Relaxed structures from a DFT study of Al substituting for Si at the Σ5 (310)[001] symmetric tilt grain boundary in fluorite CoSi2

They can include metastable forms and reference structures, such as a clean host or a free molecule. Learned potentials proposed many of the starting structures, and made any amorphous part.

A bicrystal and its third vector (AlCo58Si115), relaxed in r2SCAN:
174
Lattice="10.6311 0 -0.0063 0 8.4046 -0.0022 -0.0146 -0.0066 24.8385" pbc="T T T"
Co 2.724 0.781 0.031
Si 3.655 7.068 0.007
Co 8.015 0.844 0.067
Si 0.061 6.965 0.957
Si 1.295 2.664 1.149
Si 9.298 2.701 1.145
Si 6.72 2.5 1.174
Si 3.934 2.688 1.153
Co 5.466 6.501 1.216
Co 7.832 4.402 1.833
Si 4.037 0.043 1.97
Si 6.633 0.028 1.981
Si 9.234 0.232 1.966
Si 1.42 0.255 1.959
Co 2.626 4.325 1.963
Co 5.312 1.773 2.718
Co 10.604 1.848 2.81
Si 1.357 5.995 2.816
Si 9.257 6 2.774
Si 3.971 5.969 2.876
Si 6.678 6.005 3.004
Si 9.233 3.529 3.614
Co 2.651 7.716 3.637
Si 1.338 3.51 3.658
Si 3.984 3.474 3.661
Si 6.61 3.483 3.652
Co 8.003 7.723 3.67
Co 10.595 5.193 4.435
Si 1.311 0.983 4.503
Si 3.996 0.981 4.492
Si 6.623 0.974 4.497
Si 9.307 0.998 4.516
Co 5.302 5.149 4.559
Co 2.662 2.652 5.329
Co 7.942 2.663 5.316
Si 1.316 6.864 5.331
Si 3.975 6.862 5.343
Si 6.637 6.873 5.37
Si 9.299 6.869 5.35
Si 1.325 4.363 6.124
Si 9.279 4.357 6.143
Co 5.306 0.147 6.191
Co 10.621 0.131 6.192
Si 3.966 4.327 6.211
Si 6.643 4.334 6.215
Si 1.321 1.823 7.007
Si 3.977 1.828 7.042
Si 9.276 1.82 7.007
Co 2.641 6.03 7.028
Co 7.967 6.038 7.03
Si 6.633 1.828 7.06
Co 0.004 3.526 7.789
Co 5.314 3.527 7.916
Si 1.312 7.711 7.888
Si 3.984 7.694 7.867
Si 6.614 7.691 7.892
Si 9.279 7.729 7.878
Co 2.631 0.973 8.71
Si 1.293 5.214 8.682
Si 3.928 5.171 8.711
Si 6.703 5.163 8.716
Si 9.328 5.217 8.661
Co 7.95 0.969 8.763
Si 9.298 2.668 9.405
Si 1.283 2.684 9.508
Si 3.898 2.712 9.489
Si 6.649 2.743 9.641
Co 5.313 6.785 9.636
Co 10.594 6.939 9.587
Si 3.993 0.119 10.305
Si 6.599 0.102 10.385
Co 8.163 4.336 10.396
Co 2.547 4.353 10.449
Si 9.26 0.284 10.566
Al 1.29 0.336 10.672
Co 5.179 1.856 11.143
Si 1.415 6.236 11.139
Si 9.155 6.249 11.146
Si 6.663 5.843 11.201
Si 3.903 6.052 11.189
Co 10.45 2.203 11.309
Co -0.002 4.716 11.912
Si 4.212 3.747 12.215
Si 1.717 3.095 12.306
Co 6.564 3.62 12.271
Si 3.373 1.214 12.374
Si 6.941 1.337 12.44
Si 8.806 3.301 12.451
Co 7.849 7.619 12.461
Co 2.647 7.504 12.571
Si 10.52 1.427 13.35
Co 5.118 1.9 13.637
Si 1.306 5.671 13.561
Si 6.663 5.72 13.591
Si 9.319 5.721 13.571
Si 3.901 5.857 13.619
Co 2.765 3.956 14.239
Co 7.966 4.089 14.414
Si 9.176 8.14 14.372
Si 1.37 8.156 14.387
Si 6.551 8.349 14.397
Si 3.97 8.359 14.413
Si 1.33 2.38 15.19
Si 9.239 2.405 15.235
Co -0.003 6.544 15.225
Co 5.288 6.613 15.166
Si 6.616 2.435 15.298
Si 3.92 2.38 15.434
Si 1.366 4.855 16.027
Co 2.593 0.669 16.1
Co 7.943 0.682 16.052
Si 3.98 4.901 16.077
Si 6.614 4.923 16.11
Si 9.26 4.893 16.096
Co 0.001 3.202 16.858
Si 1.293 7.385 16.934
Si 3.972 7.417 16.928
Si 6.604 7.415 16.926
Si 9.283 7.41 16.914
Co 5.29 3.243 16.991
Si 9.278 1.532 17.745
Co 2.65 5.723 17.741
Si 1.296 1.523 17.77
Si 3.959 1.517 17.801
Si 6.618 1.532 17.763
Co 7.939 5.752 17.777
Si 1.312 4.035 18.575
Si 9.273 4.031 18.553
Si 6.624 4.076 18.64
Co 5.293 8.247 18.626
Co 10.606 8.25 18.59
Si 3.954 4.059 18.65
Co 7.946 2.369 19.446
Si 1.315 6.559 19.439
Si 9.279 6.571 19.448
Co 2.625 2.353 19.455
Si 3.957 6.565 19.485
Si 6.63 6.581 19.49
Si 9.271 0.688 20.242
Co 10.587 4.854 20.237
Si 1.325 0.651 20.274
Si 3.979 0.698 20.321
Si 6.611 0.701 20.305
Co 5.283 4.882 20.355
Si 1.246 3.142 21.089
Si 3.895 3.228 21.134
Si 6.663 3.229 21.136
Si 9.298 3.157 21.108
Co 2.64 7.421 21.194
Co 8 7.454 21.185
Si 1.288 5.727 21.869
Si 6.706 5.694 21.921
Si 9.302 5.709 21.934
Co 10.596 1.346 21.983
Co 5.285 1.609 22.058
Si 3.927 5.642 22.079
Co 2.423 4.023 22.801
Si 3.998 8.297 22.804
Si 6.625 8.302 22.776
Co 8.047 4.04 22.874
Si 1.324 8.105 22.996
Si 9.319 8.092 23.01
Si 1.37 2.156 23.541
Si 9.223 2.172 23.533
Si 6.702 2.335 23.605
Si 3.904 2.519 23.613
Co 5.418 6.548 23.563
Co 0.046 6.273 23.722
Co 10.577 3.72 24.397
Si 6.348 4.622 24.645
Co 4.01 4.774 24.66
Si 1.768 5.137 24.812
Si 8.839 5.29 24.767
Si 7.215 7.134 24.816
